Relaxed surfaces of Ba11In6O3 (I4/mcm)

Miller indices refer to the conventional cell with roughly a = 15.6 Å, c = 11.2 Å. A slab's termination, or an adsorbate's site, needn't be the most stable one. Unless it was free, the lattice is the bulk crystal's, which may come from another functional.

A (110) slab with Ba27In4O9 beyond the crystal's formula (104 Ba, 46 In and 30 O atoms), relaxed in r2SCAN:
180
Lattice="12.2991 0 0 2.0815 19.9567 0 0 0 38.5496" pbc="T T F"
Ba 4.221 15.534 7.744
Ba 4.921 2.624 7.76
Ba 11.6 12.513 7.794
Ba 2.973 11.125 8.06
Ba 12.752 16.231 8.225
Ba 14.161 19.93 8.22
Ba 8.619 1.607 8.338
Ba 11.133 8.727 8.307
Ba 7.433 9.731 8.283
Ba 5.594 19.134 8.336
Ba 1.202 3.514 8.372
Ba 9.948 5.102 8.448
O 3.325 17.716 8.409
O 6.047 0.308 8.542
Ba 6.251 6.1 8.463
O 13.004 10.407 8.467
Ba 9.277 18.09 8.478
O 11.049 2.571 8.563
O 3.76 4.838 8.564
Ba 2.586 7.051 8.586
O 8.583 7.52 8.569
O 10.796 14.802 8.631
Ba 8.429 14.469 9.11
In 2.505 13.864 10.473
In 12.274 6.235 10.839
In 4.801 8.726 10.76
In 11.882 18.818 10.792
In 9.435 11.36 10.876
In 2.363 1.164 10.986
In 7.483 3.894 10.976
Ba 3.089 17.534 11.023
Ba 5.957 0.7 11.149
Ba 13.036 10.621 11.123
Ba 11.064 2.479 11.182
Ba 3.896 4.423 11.176
Ba 8.63 7.555 11.19
Ba 5.719 12.175 11.162
Ba 11.409 14.444 11.283
In 9.472 17.348 12.058
In 2.33 7.55 12.225
Ba 6.008 18.194 13.609
Ba 5.8 6.757 13.734
O 5.832 12.481 13.689
Ba 8.085 14.188 13.692
Ba 4.101 14.725 13.744
O 3.364 17.428 13.744
Ba 0.431 0.22 13.843
Ba 8.839 0.745 13.783
Ba 0.939 4.24 13.805
O 8.495 7.535 13.84
Ba 11.215 8.241 13.838
Ba 7.606 10.18 13.829
Ba 3.646 10.675 13.849
Ba 12.946 16.764 13.836
In 3.619 1.831 13.908
O 11.041 2.499 13.851
In 6.178 3.175 13.929
Ba 9.36 4.784 13.854
In 10.772 11.801 13.921
In 13.309 13.135 14.056
In 9.47 17.441 15.016
In 2.344 7.469 15.147
Ba 11.031 2.485 16.512
Ba 8.467 7.495 16.521
Ba 5.893 12.506 16.467
In 6.985 16.173 16.479
Ba 3.406 17.436 16.473
Ba 5.913 0.413 16.552
In 2.374 1.201 16.634
In 7.392 3.778 16.649
Ba 3.842 4.55 16.582
In 12.129 6.209 16.609
In 4.831 8.771 16.596
Ba 13.088 10.405 16.637
In 9.531 11.204 16.637
Ba 10.983 14.538 16.603
In 11.986 18.727 16.58
In 2.285 13.757 16.684
Ba 2.322 7.486 18.827
Ba 9.484 17.445 18.773
Ba 8.582 1.24 19.244
O 8.236 19.933 19.245
O 11.022 2.483 19.272
Ba 1.169 3.739 19.264
O 3.595 4.989 19.275
Ba 9.745 4.989 19.275
Ba 6.021 6.239 19.285
O 8.467 7.495 19.277
Ba 10.908 8.738 19.305
Ba 7.184 9.996 19.279
O 13.335 10.002 19.304
Ba 3.483 11.219 19.286
O 5.91 12.482 19.266
Ba 8.346 13.707 19.278
Ba 4.636 14.968 19.275
O 10.785 14.968 19.275
Ba 13.225 16.228 19.271
O 3.362 17.453 19.283
Ba 5.789 18.716 19.264
Ba 2.088 19.939 19.27
Ba 4.869 2.492 19.723
Ba 12.087 12.49 19.776
In 7.36 3.769 21.941
In 12.097 6.2 21.9
In 4.817 8.777 21.916
Ba 10.588 15.397 21.947
In 6.987 16.178 21.866
In 12.04 18.731 21.912
Ba 8.483 19.53 21.912
In 2.359 1.207 21.954
Ba 11.023 2.483 22.028
Ba 3.348 5.428 21.968
Ba 8.459 7.493 22.038
Ba 1.277 9.565 21.998
In 9.585 11.208 21.97
Ba 5.866 12.499 22.077
In 2.287 13.762 22.071
Ba 3.379 17.429 22.082
In 4.846 2.509 23.403
In 12.101 12.494 23.534
In 8.262 16.8 24.494
In 1.012 6.804 24.621
In 3.572 8.147 24.642
In 10.799 18.134 24.628
Ba 8.274 1.738 24.712
O 10.994 2.443 24.71
Ba 10.129 5.194 24.696
Ba 6.251 5.738 24.744
O 8.448 7.48 24.699
Ba 6.759 9.758 24.707
Ba 8.625 13.172 24.714
Ba 5.626 19.26 24.701
Ba 13.965 19.755 24.721
Ba 1.391 3.221 24.815
Ba 10.65 9.233 24.767
O 5.908 12.507 24.806
Ba 5.171 15.21 24.806
Ba 3.264 11.741 24.94
Ba 13.486 15.747 24.858
O 3.44 17.454 24.861
In 4.86 2.429 26.325
In 12.099 12.588 26.491
Ba 10.162 15.492 27.267
Ba 10.859 2.423 27.359
Ba 3.295 5.556 27.373
Ba 8.425 7.5 27.367
Ba 1.233 9.279 27.401
Ba 3.553 17.76 27.388
Ba 8.535 19.314 27.426
Ba 6.183 12.401 27.527
In 12.006 6.085 27.574
In 4.827 8.814 27.563
In 7.215 3.743 27.711
In 12.136 18.576 27.674
In 2.389 1.252 27.789
In 9.689 11.117 27.757
In 6.767 16.071 28.077
Ba 13.142 15.466 29.44
O 10.775 15.134 29.919
O 10.907 2.459 29.981
Ba 4.605 2.927 29.964
O 3.43 5.14 29.986
O 8.441 7.408 29.986
O 1.143 9.67 30.008
Ba 0.94 3.879 30.086
Ba 9.542 4.876 30.102
Ba 12.294 11.845 30.072
O 5.947 12.219 30.141
O 8.567 19.528 30.083
Ba 8.357 1.252 30.243
Ba 5.988 6.464 30.178
Ba 10.87 8.371 30.212
Ba 3.677 10.801 30.213
Ba 12.057 0.247 30.267
Ba 7.41 10.005 30.329
Ba 8.819 13.704 30.325
Ba 6.299 18.811 30.49
Ba 2.269 7.355 30.79
Ba 5.051 14.401 30.805
Ba 9.971 17.422 30.755

A (110) slab with Ba27In2O11 beyond the crystal's formula (104 Ba, 44 In and 32 O atoms), relaxed in r2SCAN:
180
Lattice="12.2991 0 0 2.0815 19.9567 0 0 0 38.5496" pbc="T T F"
Ba 4.046 17.167 6.571
Ba 6.671 13.445 7.172
Ba 3.392 10.8 7.586
Ba 4.386 1.24 7.746
Ba 11.874 12.302 7.659
Ba 12.568 16.447 7.902
Ba 5.704 5.54 8.125
Ba 1.191 3.835 8.267
Ba 8.362 1.207 8.432
Ba 9.731 4.965 8.372
Ba 11.048 8.649 8.366
Ba 7.303 9.349 8.361
O 13.306 10.339 8.444
O 2.716 16.686 8.446
O 8.783 7.417 8.542
O 4.97 12.52 8.522
Ba 12.086 0.338 8.553
O 11.04 2.599 8.611
O 3.402 5.078 8.64
O 6.144 0.031 8.746
Ba 2.401 7.406 8.819
O 12.679 14.193 8.979
Ba 8.182 17.544 9.104
Ba 2.952 14.211 9.233
In 9.505 11.139 10.747
In 11.826 18.632 10.745
In 2.286 1.13 10.905
In 12.162 6.245 10.919
In 4.775 8.739 10.882
Ba 3.283 17.607 10.893
In 7.408 3.805 11.044
Ba 13.153 10.509 11.03
Ba 5.899 12.195 10.95
Ba 11.216 14.384 11.058
Ba 10.991 2.68 11.205
Ba 3.781 4.376 11.17
Ba 8.467 7.335 11.17
Ba 5.869 0.659 11.317
In 9.531 17.467 12.319
In 2.326 7.471 12.361
Ba 8.044 14.257 13.589
Ba 7.616 10.191 13.745
O 5.884 12.492 13.684
O 3.36 17.447 13.664
Ba 6.035 18.151 13.665
Ba 0.438 0.203 13.802
Ba 8.896 0.748 13.784
Ba 5.754 6.733 13.777
O 8.485 7.484 13.833
Ba 11.156 8.258 13.807
Ba 3.748 10.704 13.843
In 10.771 11.859 13.788
In 13.363 13.142 13.788
Ba 4.174 14.724 13.807
Ba 12.995 16.754 13.795
In 3.585 1.821 13.948
O 11.042 2.483 13.874
Ba 0.902 4.234 13.881
Ba 9.334 4.793 13.941
In 6.162 3.154 13.952
In 2.297 7.491 15.227
In 9.536 17.469 15.186
Ba 8.445 7.523 16.517
Ba 5.963 12.517 16.456
Ba 11.011 14.504 16.518
In 6.995 16.164 16.517
Ba 3.385 17.465 16.492
Ba 5.911 0.411 16.574
Ba 11.023 2.436 16.55
Ba 3.823 4.547 16.602
In 12.103 6.215 16.632
In 4.82 8.767 16.618
Ba 13.097 10.471 16.557
In 9.546 11.204 16.564
In 2.291 13.771 16.595
In 12.014 18.722 16.62
In 2.36 1.19 16.657
In 7.368 3.768 16.681
Ba 2.31 7.512 18.838
Ba 9.497 17.424 18.826
Ba 7.163 10.001 19.248
Ba 3.464 11.243 19.241
Ba 8.572 1.21 19.29
O 11.026 2.469 19.289
Ba 1.168 3.75 19.276
O 3.595 4.989 19.275
Ba 9.745 4.989 19.275
Ba 6.022 6.228 19.273
O 8.464 7.51 19.261
Ba 10.917 8.769 19.26
O 13.337 10.013 19.26
O 5.914 12.488 19.278
Ba 8.375 13.724 19.286
Ba 4.636 14.968 19.275
O 10.785 14.968 19.275
Ba 13.196 16.211 19.263
O 3.358 17.447 19.271
Ba 5.808 18.692 19.308
Ba 2.109 19.934 19.301
O 8.234 19.922 19.29
Ba 4.88 2.467 19.711
Ba 12.074 12.512 19.723
In 2.371 1.211 21.931
In 7.386 3.763 21.917
Ba 3.367 5.431 21.947
In 12.122 6.211 21.868
In 4.83 8.788 21.893
In 9.557 11.213 21.929
Ba 11.044 2.456 22.032
Ba 8.467 7.542 21.999
Ba 1.28 9.567 21.976
In 2.276 13.771 22.033
Ba 10.56 15.432 22.031
In 6.981 16.164 21.955
In 12.025 18.731 21.986
Ba 8.474 19.464 21.992
Ba 5.887 12.47 22.057
Ba 3.309 17.418 22.094
In 4.893 2.488 23.322
In 12.035 12.466 23.364
Ba 10.155 5.185 24.609
In 1.028 6.824 24.597
In 3.605 8.157 24.601
Ba 8.334 1.72 24.742
O 11.004 2.494 24.717
Ba 6.288 5.745 24.668
O 8.448 7.496 24.675
Ba 6.752 9.776 24.747
Ba 5.097 15.211 24.743
Ba 5.524 19.231 24.707
Ba 1.436 3.246 24.772
Ba 10.594 9.23 24.766
Ba 8.576 13.181 24.755
In 8.208 16.793 24.762
In 10.8 18.076 24.762
Ba 13.955 19.744 24.805
Ba 3.237 11.784 24.884
O 5.912 12.488 24.885
O 3.388 17.443 24.866
Ba 13.527 15.678 24.96
In 4.865 2.507 26.189
In 12.04 12.468 26.23
Ba 1.321 9.319 27.232
Ba 8.499 7.298 27.345
Ba 11.023 2.643 27.38
Ba 3.409 5.603 27.38
In 12.081 6.173 27.506
Ba 10.355 15.551 27.491
Ba 8.418 19.426 27.519
In 7.327 3.734 27.631
In 4.904 8.848 27.644
Ba 3.373 17.74 27.599
In 2.415 1.24 27.668
Ba 5.988 12.328 27.657
In 9.745 11.304 27.804
In 12.066 18.796 27.803
Ba 6.32 15.724 29.317
Ba 13.389 12.391 29.445
O 8.892 15.742 29.571
Ba 4.789 2.572 29.73
O 1.047 9.947 29.804
O 3.789 4.901 29.909
O 8.45 7.38 29.938
O 10.706 2.561 30.007
Ba 7.403 9.641 29.997
O 4.302 17.415 30.028
Ba 11.127 8.772 30.118
O 6.556 13.249 30.104
O 8.265 19.596 30.106
Ba 12.186 0.629 30.189
Ba 8.442 1.33 30.184
Ba 9.758 5.013 30.178
Ba 6 6.144 30.283
Ba 1.486 4.438 30.424
Ba 9.003 13.488 30.647
Ba 2.805 8.738 30.803
Ba 9.697 17.633 30.89
Ba 5.88 19.135 30.964
Ba 2.6 16.49 31.377
Ba 5.226 12.768 31.978

A (110) slab with Ba17In4O5 beyond the crystal's formula (50 Ba, 22 In and 14 O atoms), relaxed in r2SCAN:
86
Lattice="11.2101 0 0 5.6051 10.9477 0 0 0 37.6953" pbc="T T F"
Ba 2.437 2.583 7.872
Ba 8.773 2.583 7.872
Ba 8.773 8.364 7.872
Ba 13.647 8.364 7.872
O 2.803 0 8.081
O 8.408 0 8.081
Ba 5.605 0.353 8.061
Ba 5.605 10.594 8.061
In 11.21 5.474 8.838
In 11.21 2.645 10.494
In 11.21 8.303 10.494
Ba 3.293 5.474 10.614
Ba 7.917 5.474 10.614
In 5.605 2.625 10.653
In 5.605 8.323 10.653
Ba 2.803 0 10.753
Ba 8.408 0 10.753
Ba 11.21 5.474 12.75
O 8.434 5.474 13.237
O 13.986 5.474 13.237
O 2.803 0 13.449
O 8.408 0 13.449
Ba 2.788 2.772 13.375
Ba 8.422 2.772 13.375
Ba 8.422 8.176 13.375
Ba 13.998 8.176 13.375
Ba 5.605 0.015 13.513
Ba 5.605 10.932 13.513
Ba 5.605 5.474 13.722
In 11.21 2.645 16.041
In 5.605 2.719 15.99
In 5.605 8.229 15.99
In 11.21 8.303 16.041
Ba 8.969 5.474 16.076
Ba 13.451 5.474 16.076
Ba 2.803 0 16.175
Ba 8.408 0 16.175
In 5.605 5.474 17.393
O 2.803 0 18.848
O 8.408 0 18.848
Ba 11.21 0.456 18.848
Ba 3.359 2.747 18.848
Ba 7.851 2.747 18.848
In 11.21 4.044 18.848
In 11.21 6.904 18.848
Ba 7.851 8.201 18.848
Ba 14.57 8.201 18.848
Ba 11.21 10.492 18.848
In 5.605 5.474 20.303
Ba 2.803 0 21.52
Ba 8.408 0 21.52
Ba 8.969 5.474 21.619
Ba 13.451 5.474 21.619
In 11.21 2.645 21.654
In 5.605 2.719 21.705
In 5.605 8.229 21.705
In 11.21 8.303 21.654
Ba 5.605 5.474 23.973
O 2.803 0 24.246
Ba 5.605 0.015 24.182
O 8.408 0 24.246
Ba 5.605 10.932 24.182
Ba 2.788 2.772 24.32
Ba 8.422 2.772 24.32
Ba 8.422 8.176 24.32
Ba 13.998 8.176 24.32
O 8.434 5.474 24.459
O 13.986 5.474 24.459
Ba 11.21 5.474 24.945
Ba 2.803 0 26.943
Ba 8.408 0 26.943
In 5.605 2.625 27.043
In 5.605 8.323 27.043
Ba 3.293 5.474 27.081
Ba 7.917 5.474 27.081
In 11.21 2.645 27.201
In 11.21 8.303 27.201
In 11.21 5.474 28.858
O 2.803 0 29.614
O 8.408 0 29.614
Ba 5.605 0.353 29.634
Ba 5.605 10.594 29.634
Ba 2.437 2.583 29.823
Ba 8.773 2.583 29.823
Ba 8.773 8.364 29.823
Ba 13.647 8.364 29.823

A (110) slab with Ba23O7 beyond the crystal's formula (100 Ba, 42 In and 28 O atoms), relaxed in r2SCAN:
170
Lattice="12.2991 0 0 2.0815 19.9567 0 0 0 37.6953" pbc="T T F"
Ba 6.258 5.857 7.847
Ba 3.568 11.745 7.823
Ba 8.258 13.201 7.823
Ba 5.569 19.089 7.847
Ba 10.442 8.726 7.866
Ba 13.683 16.22 7.866
Ba 12.031 0.023 8.033
Ba 8.495 1.507 7.962
Ba 1.25 3.482 7.962
Ba 10.013 4.966 8.033
O 11.022 2.495 8.109
O 8.369 7.363 8.077
Ba 6.82 9.675 8.089
O 5.913 12.473 8.064
Ba 5.007 15.27 8.089
O 3.457 17.583 8.077
In 4.872 2.495 8.864
In 9.395 11.013 10.443
In 2.431 13.933 10.443
In 2.372 1.267 10.529
In 7.373 3.722 10.529
In 12.079 6.153 10.582
Ba 1.256 9.509 10.586
Ba 10.571 15.437 10.586
In 12.047 18.793 10.582
Ba 3.408 5.422 10.674
In 4.808 8.761 10.692
In 7.019 16.185 10.692
Ba 8.418 19.524 10.674
Ba 11.022 2.495 10.794
Ba 8.396 7.341 10.774
Ba 5.913 12.473 10.766
Ba 3.43 17.604 10.774
Ba 12.063 12.473 12.528
Ba 4.872 2.495 12.794
O 13.307 10.015 13.108
O 10.818 14.93 13.108
O 6.143 0.023 13.29
O 3.602 4.966 13.29
Ba 10.87 8.796 13.318
Ba 13.255 16.15 13.318
Ba 8.539 1.254 13.402
Ba 1.206 3.735 13.402
Ba 3.404 11.288 13.352
O 5.913 12.473 13.435
Ba 8.422 13.658 13.352
O 11.022 2.495 13.481
Ba 9.782 4.997 13.549
Ba 6.004 6.169 13.465
O 8.458 7.453 13.459
Ba 7.098 9.921 13.507
Ba 4.729 15.025 13.507
O 3.368 17.493 13.459
Ba 5.822 18.776 13.465
Ba 14.343 19.949 13.549
Ba 2.299 7.487 13.723
Ba 9.527 17.459 13.723
In 12.161 6.245 15.995
In 4.743 8.75 15.98
Ba 13.049 10.494 16.028
In 9.525 11.189 16.015
In 2.301 13.757 16.015
Ba 11.076 14.452 16.028
In 7.084 16.196 15.98
In 11.964 18.7 15.995
Ba 5.919 0.507 16.121
In 2.362 1.199 16.072
In 7.383 3.791 16.072
Ba 3.826 4.482 16.121
Ba 11.022 2.495 16.202
Ba 8.502 7.495 16.186
Ba 5.913 12.473 16.156
Ba 3.324 17.451 16.186
In 2.299 7.503 17.392
In 9.527 17.443 17.392
Ba 5.759 6.729 18.823
O 8.468 7.484 18.848
Ba 7.597 10.188 18.834
Ba 3.719 10.721 18.827
In 10.789 11.819 18.804
O 5.913 12.473 18.831
In 13.336 13.127 18.804
Ba 8.107 14.225 18.827
Ba 4.229 14.758 18.834
O 3.359 17.462 18.848
Ba 6.067 18.217 18.823
Ba 0.407 0.21 18.861
Ba 8.828 0.743 18.868
In 3.599 1.841 18.891
O 11.022 2.495 18.864
In 6.146 3.148 18.891
Ba 0.917 4.246 18.868
Ba 9.338 4.779 18.861
Ba 11.176 8.239 18.872
Ba 12.95 16.707 18.872
In 2.337 7.464 20.303
In 9.489 17.482 20.303
Ba 11.022 2.495 21.539
Ba 8.433 7.472 21.51
Ba 5.913 12.473 21.493
Ba 3.393 17.474 21.51
Ba 13.109 10.485 21.575
In 9.552 11.177 21.624
In 2.274 13.769 21.624
Ba 11.016 14.46 21.575
Ba 5.859 0.516 21.667
In 2.335 1.21 21.681
In 7.41 3.779 21.681
Ba 3.886 4.474 21.667
In 12.192 6.217 21.716
In 4.774 8.722 21.7
In 7.052 16.224 21.7
In 11.933 18.729 21.716
Ba 2.337 7.48 23.972
Ba 9.489 17.465 23.972
Ba 7.153 9.971 24.146
Ba 4.673 14.975 24.146
Ba 9.837 5.047 24.189
O 8.477 7.514 24.236
Ba 10.931 8.798 24.23
O 5.913 12.473 24.215
Ba 13.195 16.148 24.23
O 3.35 17.431 24.236
Ba 14.288 19.899 24.189
Ba 8.513 1.309 24.344
O 11.022 2.495 24.26
Ba 1.232 3.68 24.344
Ba 3.43 11.233 24.293
Ba 8.396 13.713 24.293
Ba 6.065 6.172 24.377
O 13.333 10.002 24.405
O 10.792 14.944 24.405
Ba 5.762 18.774 24.377
O 6.117 0.037 24.587
O 3.628 4.952 24.587
Ba 12.063 12.473 24.902
Ba 4.872 2.495 25.168
Ba 11.022 2.495 26.929
Ba 8.539 7.626 26.921
Ba 5.913 12.473 26.901
Ba 3.287 17.32 26.921
In 12.127 6.207 27.004
Ba 1.228 9.546 27.021
Ba 10.599 15.4 27.021
In 11.998 18.739 27.004
Ba 3.38 5.459 27.11
In 4.856 8.815 27.113
In 6.97 16.131 27.113
Ba 8.446 19.487 27.11
In 9.562 11.245 27.167
In 2.264 13.701 27.167
In 2.205 1.035 27.253
In 7.54 3.954 27.253
In 12.063 12.473 28.831
O 11.022 2.495 29.632
Ba 10.116 5.292 29.606
O 8.566 7.604 29.618
O 5.913 12.473 29.586
O 3.26 17.341 29.618
Ba 14.01 19.654 29.606
Ba 6.922 10.002 29.662
Ba 3.386 11.486 29.734
Ba 8.44 13.46 29.734
Ba 4.904 14.944 29.662
Ba 6.493 6.241 29.829
Ba 10.677 9.11 29.848
Ba 13.448 15.835 29.848
Ba 5.333 18.705 29.829
Ba 8.677 1.767 29.873
Ba 1.068 3.222 29.873

A (110) slab with Ba19In4O7 beyond the crystal's formula (52 Ba, 22 In and 16 O atoms), relaxed in r2SCAN:
90
Lattice="11.2101 0 0 5.6051 10.9477 0 0 0 38.5496" pbc="T T F"
Ba 11.21 5.476 7.649
Ba 8.363 8.265 7.946
Ba 14.057 8.265 7.946
Ba 5.605 0.135 8.142
Ba 0 0.002 8.428
Ba 2.713 2.897 8.368
Ba 8.497 2.897 8.368
O 8.685 5.56 8.491
O 13.735 5.56 8.491
O 8.487 10.815 8.497
O 13.933 10.815 8.497
Ba 5.605 5.535 8.669
In 5.605 2.698 10.739
In 5.605 8.249 10.829
In 11.21 2.694 10.885
Ba 9.049 5.696 11.05
Ba 13.371 5.696 11.05
Ba 8.46 10.874 11.048
Ba 13.96 10.874 11.048
In 5.605 5.453 12.259
Ba 11.21 0.472 13.732
Ba 3.333 2.721 13.692
Ba 7.877 2.721 13.692
In 11.21 4.086 13.83
O 8.43 10.902 13.781
O 13.99 10.902 13.781
In 11.21 6.965 13.939
Ba 7.795 8.215 13.862
Ba 14.626 8.215 13.862
Ba 11.21 10.466 13.9
In 5.605 5.397 15.155
Ba 2.784 0.022 16.504
Ba 8.426 0.022 16.504
In 5.605 2.637 16.54
In 11.21 2.641 16.562
Ba 8.913 5.457 16.577
Ba 13.507 5.457 16.577
In 5.605 8.26 16.629
In 11.21 8.293 16.695
Ba 5.605 5.445 18.811
Ba 0 0 19.275
O 2.779 0 19.275
Ba 5.605 0 19.275
O 8.431 0 19.275
Ba 2.799 2.748 19.278
Ba 8.411 2.748 19.278
O 2.803 5.474 19.275
O 8.408 5.474 19.275
Ba 8.404 8.2 19.271
Ba 14.016 8.2 19.271
Ba 11.21 5.502 19.738
In 5.605 2.654 21.855
In 11.21 2.687 21.921
Ba 3.308 5.49 21.972
Ba 7.902 5.49 21.972
In 5.605 8.307 21.987
In 11.21 8.311 22.01
Ba 8.389 10.926 22.046
Ba 14.031 10.926 22.046
In 11.21 5.55 23.394
In 5.605 3.982 24.611
Ba 5.605 0.481 24.65
Ba 2.19 2.733 24.688
Ba 9.021 2.733 24.688
In 5.605 6.862 24.719
O 2.825 0.045 24.768
O 8.385 0.045 24.768
Ba 5.605 10.475 24.818
Ba 8.938 8.227 24.857
Ba 13.482 8.227 24.857
In 11.21 5.495 26.29
Ba 2.855 0.073 27.501
Ba 8.355 0.073 27.501
Ba 3.444 5.252 27.5
Ba 7.766 5.252 27.5
In 11.21 2.699 27.721
In 5.605 8.253 27.664
In 11.21 8.25 27.811
Ba 11.21 5.412 29.881
O 2.882 0.132 30.053
O 8.328 0.132 30.053
O 3.08 5.388 30.058
O 8.13 5.388 30.058
Ba 5.605 10.946 30.122
Ba 8.318 8.05 30.181
Ba 14.102 8.05 30.181
Ba 11.21 10.812 30.408
Ba 2.758 2.682 30.604
Ba 8.452 2.682 30.604
Ba 5.605 5.472 30.9

A (001) slab (44 Ba, 24 In and 12 O atoms), relaxed in RPBE with the first 22 atoms held:
80
Lattice="15.8429 0 0 0 15.8429 0 0 0 26.6216" pbc="T T F"
Ba 5.929 1.993 13.023
Ba 13.85 5.929 13.023
Ba 1.993 9.914 13.023
Ba 9.914 13.85 13.023
O 0 0 13.598
Ba 2.001 2.001 13.598
Ba 13.842 2.001 13.598
O 3.961 3.961 13.598
O 11.882 3.961 13.598
Ba 5.921 5.921 13.598
Ba 9.922 5.921 13.598
O 7.921 7.921 13.598
Ba 5.921 9.922 13.598
Ba 9.922 9.922 13.598
O 3.961 11.882 13.598
O 11.882 11.882 13.598
Ba 2.001 13.842 13.598
Ba 13.842 13.842 13.598
Ba 9.914 1.993 14.173
Ba 1.993 5.929 14.173
Ba 13.85 9.914 14.173
Ba 5.929 13.85 14.173
Ba 13.605 2.033 7.949
Ba 2.033 2.237 7.949
Ba 9.954 5.684 7.949
Ba 5.684 5.889 7.949
Ba 10.159 9.954 7.949
Ba 5.889 10.159 7.949
Ba 13.81 13.605 7.949
Ba 2.237 13.81 7.949
O 0 0 8.154
O 7.921 7.921 8.154
O 4.28 3.642 8.283
O 12.201 4.28 8.283
O 3.642 11.563 8.283
O 11.563 12.201 8.283
Ba 6.03 1.891 8.425
Ba 13.951 6.03 8.425
Ba 1.891 9.813 8.425
Ba 9.813 13.951 8.425
Ba 0 0 10.636
Ba 7.921 7.921 10.636
In 3.817 0.022 10.72
In 8.987 1.066 10.672
In 15.821 3.817 10.72
In 7.9 4.105 10.72
In 1.066 6.856 10.672
In 4.105 7.943 10.72
In 11.738 7.9 10.72
In 14.777 8.987 10.672
In 7.943 11.738 10.72
In 0.022 12.026 10.72
In 6.856 14.777 10.672
In 12.026 15.821 10.72
Ba 11.57 3.649 10.758
Ba 3.649 4.273 10.758
Ba 12.194 11.57 10.758
Ba 4.273 12.194 10.758
In 11.983 0.041 16.245
In 0.041 3.86 16.245
In 7.962 4.062 16.245
In 4.062 7.881 16.245
In 11.781 7.962 16.245
In 7.881 11.781 16.245
In 15.802 11.983 16.245
In 3.86 15.802 16.245
Ba 0 0 16.435
Ba 4.293 3.629 16.389
Ba 12.214 4.293 16.389
Ba 7.921 7.921 16.435
Ba 3.629 11.55 16.389
Ba 11.55 12.214 16.389
In 6.804 1.117 16.501
In 14.725 6.804 16.501
In 1.117 9.039 16.501
In 9.039 14.725 16.501
Ba 9.581 1.66 18.527
Ba 1.66 6.262 18.527
Ba 14.183 9.581 18.527
Ba 6.262 14.183 18.527

A (001) slab with N added as an adsorbate (44 Ba, 24 In, 1 N and 12 O atoms), relaxed in RPBE with the first 58 atoms held:
81
Lattice="15.8429 0 0 0 15.8429 0 0 0 26.6216" pbc="T T F"
Ba 13.605 2.033 6.699
Ba 2.033 2.237 6.699
Ba 9.954 5.684 6.699
Ba 5.684 5.889 6.699
Ba 10.159 9.954 6.699
Ba 5.889 10.159 6.699
Ba 13.81 13.605 6.699
Ba 2.237 13.81 6.699
O 0 0 6.904
O 7.921 7.921 6.904
O 4.28 3.642 7.033
O 12.201 4.28 7.033
O 3.642 11.563 7.033
O 11.563 12.201 7.033
Ba 6.03 1.891 7.175
Ba 13.951 6.03 7.175
Ba 1.891 9.813 7.175
Ba 9.813 13.951 7.175
Ba 0 0 9.386
In 8.987 1.066 9.422
In 1.066 6.856 9.422
Ba 7.921 7.921 9.386
In 14.777 8.987 9.422
In 6.856 14.777 9.422
In 3.817 0.022 9.47
Ba 11.57 3.649 9.508
In 15.821 3.817 9.47
In 7.9 4.105 9.47
Ba 3.649 4.273 9.508
In 4.105 7.943 9.47
In 11.738 7.9 9.47
Ba 12.194 11.57 9.508
In 7.943 11.738 9.47
In 0.022 12.026 9.47
Ba 4.273 12.194 9.508
In 12.026 15.821 9.47
Ba 5.929 1.993 11.773
Ba 13.85 5.929 11.773
Ba 1.993 9.914 11.773
Ba 9.914 13.85 11.773
O 0 0 12.348
Ba 2.001 2.001 12.348
Ba 13.842 2.001 12.348
O 3.961 3.961 12.348
O 11.882 3.961 12.348
Ba 5.921 5.921 12.348
Ba 9.922 5.921 12.348
O 7.921 7.921 12.348
Ba 5.921 9.922 12.348
Ba 9.922 9.922 12.348
O 3.961 11.882 12.348
O 11.882 11.882 12.348
Ba 2.001 13.842 12.348
Ba 13.842 13.842 12.348
Ba 9.914 1.993 12.923
Ba 1.993 5.929 12.923
Ba 13.85 9.914 12.923
Ba 5.929 13.85 12.923
In 11.974 0.038 14.993
In 0.065 3.83 15.011
In 7.959 4.052 14.993
In 4.091 7.856 15.012
In 11.751 7.987 15.01
In 7.884 11.791 14.993
In 15.777 12.013 15.011
In 3.869 15.805 14.993
Ba 12.194 4.273 15.138
Ba 3.648 11.57 15.139
Ba 0 0 15.188
Ba 4.267 3.654 15.156
In 14.723 6.803 15.157
Ba 7.922 7.921 15.187
In 1.118 9.04 15.154
Ba 11.576 12.188 15.155
In 6.794 1.127 15.257
In 9.049 14.715 15.258
N 0 7.923 16.795
Ba 9.57 1.648 17.292
Ba 6.273 14.195 17.292
Ba 1.621 6.299 17.427
Ba 14.22 9.544 17.427
